Relaxed structures: Fm-3m Co2MnGe(100) on P-4m2 InGaP2(001) [zincblende (100)]

2 cells of Co2MnGe(100) on 2 of InGaP2(001), with [010] along [110]; the film is strained by −0.6% and −0.6% in the plane and +0.7% along its normal. The learned potential PET-MAD placed the film on the substrate, for up to three pairs of terminations. DFT then relaxed up to 6 Å on each side of the interface, with the rest of the substrate held and the rest of the film rigid, and the same atoms of each slab alone.

The interface (20 Co, 8 Ga, 10 Ge, 8 In, 10 Mn and 16 P atoms), relaxed in r2SCAN+rVV10:
72
Lattice="3.9847 3.9847 0 -3.9847 3.9847 0 0 0 50.4" pbc="T T F"
Ga -1.991 5.976 7.645
P -1.991 3.791 7.731
P 1.992 4.178 7.731
In -0.001 3.982 9.371
In -0.001 7.968 9.369
P -0.002 1.989 10.93
P 0.003 5.975 10.93
Ga -1.992 1.992 12.227
Ga 1.992 1.992 12.227
P -1.992 3.985 13.533
P 1.992 3.985 13.533
In 0 0 15.081
In 0 3.985 15.081
P 0 1.992 16.629
P 0 5.977 16.629
Ga -1.992 1.992 17.936
Ga 1.992 1.992 17.936
P -1.992 3.985 19.242
P 1.992 3.985 19.242
In 0 0 20.791
In 0 3.985 20.791
P 0 1.992 22.339
P 0 5.977 22.339
Ga -1.992 1.992 23.645
Ga 1.992 1.992 23.645
P -2.039 4.009 24.953
P 2.015 3.963 24.959
In -0.038 4.223 26.442
In 0.006 0.129 26.606
P -0.38 2.24 28.093
Ga 0.967 5.697 28.318
P 2.817 3.318 28.924
Co 0.746 3.337 29.727
Co -1.241 1.362 29.907
Co -1.157 5.293 29.918
Co -3.174 3.424 29.976
Ge 0.806 1.39 31.369
Mn 2.768 3.346 31.386
Mn -1.182 3.363 31.358
Ge 0.796 5.349 31.392
Co -1.191 1.367 32.785
Co 0.791 3.349 32.796
Co -3.186 3.356 32.788
Co -1.186 5.35 32.798
Mn 0.802 1.359 34.222
Ge -1.196 3.353 34.233
Ge 2.796 3.358 34.233
Mn 0.804 5.347 34.226
Co -1.192 1.362 35.653
Co -3.184 3.355 35.653
Co 0.801 3.355 35.653
Co -1.192 5.347 35.653
Ge 0.801 1.363 37.08
Mn -1.192 3.355 37.08
Mn 2.793 3.355 37.08
Ge 0.801 5.347 37.08
Co -1.192 1.362 38.506
Co -3.184 3.355 38.506
Co 0.801 3.355 38.506
Co -1.192 5.347 38.506
Mn 0.801 1.363 39.933
Ge -1.192 3.355 39.933
Ge 2.793 3.355 39.933
Mn 0.801 5.347 39.933
Co -1.192 1.362 41.36
Co -3.184 3.355 41.36
Co 0.801 3.355 41.36
Co -1.192 5.347 41.36
Ge 0.801 1.363 42.786
Mn -1.192 3.355 42.786
Mn 2.793 3.355 42.786
Ge 0.801 5.347 42.786

The strained slab of Fm-3m Co2MnGe(100) alone (20 Co, 10 Ge and 10 Mn atoms), relaxed in r2SCAN+rVV10:
40
Lattice="3.9847 3.9847 0 -3.9847 3.9847 0 0 0 25.92" pbc="T T F"
Co 0.644 3.004 6.404
Co -1.349 4.996 6.404
Co 2.636 4.996 6.404
Co 0.644 6.988 6.404
Ge 0.643 1.011 7.96
Mn -1.349 3.004 7.97
Mn 2.636 3.004 7.97
Ge 0.643 4.996 7.96
Co 0.643 3.004 9.385
Co -1.349 4.996 9.385
Co 2.636 4.996 9.385
Co 0.643 6.988 9.385
Mn 0.643 1.012 10.817
Ge -1.349 3.004 10.826
Ge 2.636 3.004 10.826
Mn 0.643 4.996 10.817
Co 0.643 3.004 12.247
Co -1.349 4.996 12.247
Co 2.636 4.996 12.247
Co 0.643 6.988 12.247
Ge 0.643 1.012 13.673
Mn -1.349 3.004 13.673
Mn 2.636 3.004 13.673
Ge 0.643 4.996 13.673
Co 0.643 3.004 15.1
Co -1.349 4.996 15.1
Co 2.636 4.996 15.1
Co 0.643 6.988 15.1
Mn 0.643 1.012 16.527
Ge -1.349 3.004 16.527
Ge 2.636 3.004 16.527
Mn 0.643 4.996 16.527
Co 0.643 3.004 17.953
Co -1.349 4.996 17.953
Co 2.636 4.996 17.953
Co 0.643 6.988 17.953
Ge 0.643 1.012 19.38
Mn -1.349 3.004 19.38
Mn 2.636 3.004 19.38
Ge 0.643 4.996 19.38

The interface (20 Co, 8 Ga, 10 Ge, 8 In, 10 Mn and 16 P atoms), relaxed in r2SCAN+rVV10:
72
Lattice="3.9847 3.9847 0 -3.9847 3.9847 0 0 0 50.4" pbc="T T F"
Ga -1.991 5.976 7.403
P -1.991 3.791 7.489
P 1.992 4.178 7.489
In -0.001 3.982 9.129
In -0.001 7.968 9.127
P -0.002 1.989 10.688
P 0.003 5.975 10.688
Ga -1.992 1.992 11.985
Ga 1.992 1.992 11.985
P -1.992 3.985 13.292
P 1.992 3.985 13.292
In 0 0 14.84
In 0 3.985 14.84
P 0 1.992 16.388
P 0 5.977 16.388
Ga -1.992 1.992 17.694
Ga 1.992 1.992 17.694
P -1.992 3.985 19.001
P 1.992 3.985 19.001
In 0 0 20.549
In 0 3.985 20.549
P 0 1.992 22.097
P 0 5.977 22.097
Ga -1.992 1.992 23.404
Ga 1.992 1.992 23.404
P -1.991 3.981 24.715
P 1.993 3.988 24.715
In 0 0 26.273
In 0 3.985 26.274
P 0.179 1.992 27.818
P -0.179 5.977 27.818
Ga -1.992 1.993 28.591
Mn 0.109 1.992 30.255
Mn -0.11 5.977 30.255
Ge -1.993 4.004 30.492
Ge 1.992 3.964 30.492
Co -1.993 1.992 31.781
Co 0 3.984 31.82
Co 3.984 3.984 31.821
Co 1.992 1.992 31.86
Ge -0.006 1.992 33.261
Mn -1.993 3.976 33.271
Mn 1.992 3.993 33.271
Ge 0.005 5.976 33.261
Co 1.992 1.992 34.689
Co 0 3.984 34.69
Co 3.984 3.984 34.69
Co 1.992 5.976 34.687
Mn -0.001 1.992 36.115
Ge -1.993 3.984 36.115
Ge 1.992 3.984 36.115
Mn 0 5.976 36.115
Co 1.992 1.992 37.542
Co -0.001 3.984 37.542
Co 3.984 3.984 37.542
Co 1.992 5.976 37.542
Ge -0.001 1.992 38.968
Mn -1.993 3.984 38.968
Mn 1.992 3.984 38.968
Ge 0 5.976 38.968
Co 1.992 1.992 40.395
Co -0.001 3.984 40.395
Co 3.984 3.984 40.395
Co 1.992 5.976 40.395
Mn -0.001 1.992 41.822
Ge -1.993 3.984 41.822
Ge 1.992 3.984 41.822
Mn 0 5.976 41.822
Co 1.992 1.992 43.248
Co -0.001 3.984 43.248
Co 3.984 3.984 43.248
Co 1.992 5.976 43.248

The strained slab of Fm-3m Co2MnGe(100) alone (20 Co, 10 Ge and 10 Mn atoms), relaxed in r2SCAN+rVV10:
40
Lattice="3.9847 3.9847 0 -3.9847 3.9847 0 0 0 25.92" pbc="T T F"
Mn -0.003 1.99 6.453
Mn -0.003 5.975 6.453
Ge -1.996 3.983 6.591
Ge 1.989 3.983 6.591
Co 1.989 1.991 7.939
Co -0.003 3.982 7.94
Co 3.981 3.983 7.94
Co 1.989 5.975 7.939
Ge -0.003 1.99 9.4
Mn -1.996 3.983 9.386
Mn 1.989 3.983 9.386
Ge -0.003 5.975 9.4
Co 1.989 1.991 10.816
Co -0.003 3.983 10.816
Co 3.981 3.983 10.816
Co 1.989 5.975 10.816
Mn -0.003 1.99 12.247
Ge -1.996 3.983 12.247
Ge 1.989 3.983 12.247
Mn -0.003 5.975 12.247
Co 1.989 1.99 13.673
Co -0.003 3.983 13.673
Co 3.981 3.983 13.673
Co 1.989 5.975 13.673
Ge -0.003 1.99 15.1
Mn -1.996 3.983 15.1
Mn 1.989 3.983 15.1
Ge -0.003 5.975 15.1
Co 1.989 1.99 16.527
Co -0.003 3.983 16.527
Co 3.981 3.983 16.527
Co 1.989 5.975 16.527
Mn -0.003 1.99 17.953
Ge -1.996 3.983 17.953
Ge 1.989 3.983 17.953
Mn -0.003 5.975 17.953
Co 1.989 1.99 19.38
Co -0.003 3.983 19.38
Co 3.981 3.983 19.38
Co 1.989 5.975 19.38

The interface (20 Co, 8 Ga, 10 Ge, 8 In, 10 Mn and 16 P atoms), relaxed in r2SCAN+rVV10:
72
Lattice="3.9847 3.9847 0 -3.9847 3.9847 0 0 0 50.4" pbc="T T F"
In -0.005 0.008 7.657
P -0.003 2.363 7.993
P -0.003 5.621 7.994
Ga 1.988 1.993 9.385
Ga 1.987 5.978 9.384
P -2.006 3.985 10.717
P 2.007 3.985 10.717
In 0 0 12.264
In 0 3.985 12.264
P 0 1.992 13.812
P 0 5.977 13.812
Ga -1.992 1.992 15.119
Ga 1.992 1.992 15.119
P -1.992 3.985 16.425
P 1.992 3.985 16.425
In 0 0 17.973
In 0 3.985 17.973
P 0 1.992 19.521
P 0 5.977 19.521
Ga -1.992 1.992 20.828
Ga 1.992 1.992 20.828
P -1.992 3.985 22.134
P 1.992 3.985 22.134
In 0 0 23.682
In 0 3.985 23.682
P 0.003 2.047 25.245
P 0.003 5.918 25.24
Ga -1.992 5.965 26.6
Ga 1.999 5.965 26.6
P -2.794 3.944 27.923
P 2.805 3.944 27.923
In 0.007 4.073 28.402
Co 0.007 1.898 29.808
Co 0.007 6.283 29.753
Co -2.054 4.074 29.93
Co 2.068 4.074 29.932
Ge -1.988 2.086 31.225
Ge 2.004 2.085 31.226
Mn 0.007 4.083 31.202
Mn 0.008 0.092 31.352
Co 0.008 2.105 32.674
Co -1.968 4.078 32.68
Co 1.984 4.078 32.678
Co 0.008 6.054 32.675
Ge 0.008 0.096 34.105
Mn -1.984 2.086 34.101
Mn 2 2.086 34.101
Ge 0.008 4.079 34.115
Co 0.008 2.086 35.53
Co -1.984 4.079 35.53
Co 2.001 4.079 35.53
Co 0.008 6.071 35.53
Mn 0.008 0.094 36.957
Ge -1.984 2.086 36.957
Ge 2.001 2.086 36.957
Mn 0.008 4.079 36.957
Co 0.008 2.086 38.383
Co -1.984 4.079 38.383
Co 2.001 4.079 38.383
Co 0.008 6.071 38.383
Ge 0.008 0.094 39.81
Mn -1.984 2.086 39.81
Mn 2.001 2.086 39.81
Ge 0.008 4.079 39.81
Co 0.008 2.086 41.237
Co -1.984 4.079 41.237
Co 2.001 4.079 41.237
Co 0.008 6.071 41.237
Mn 0.008 0.094 42.663
Ge -1.984 2.086 42.663
Ge 2.001 2.086 42.663
Mn 0.008 4.079 42.663
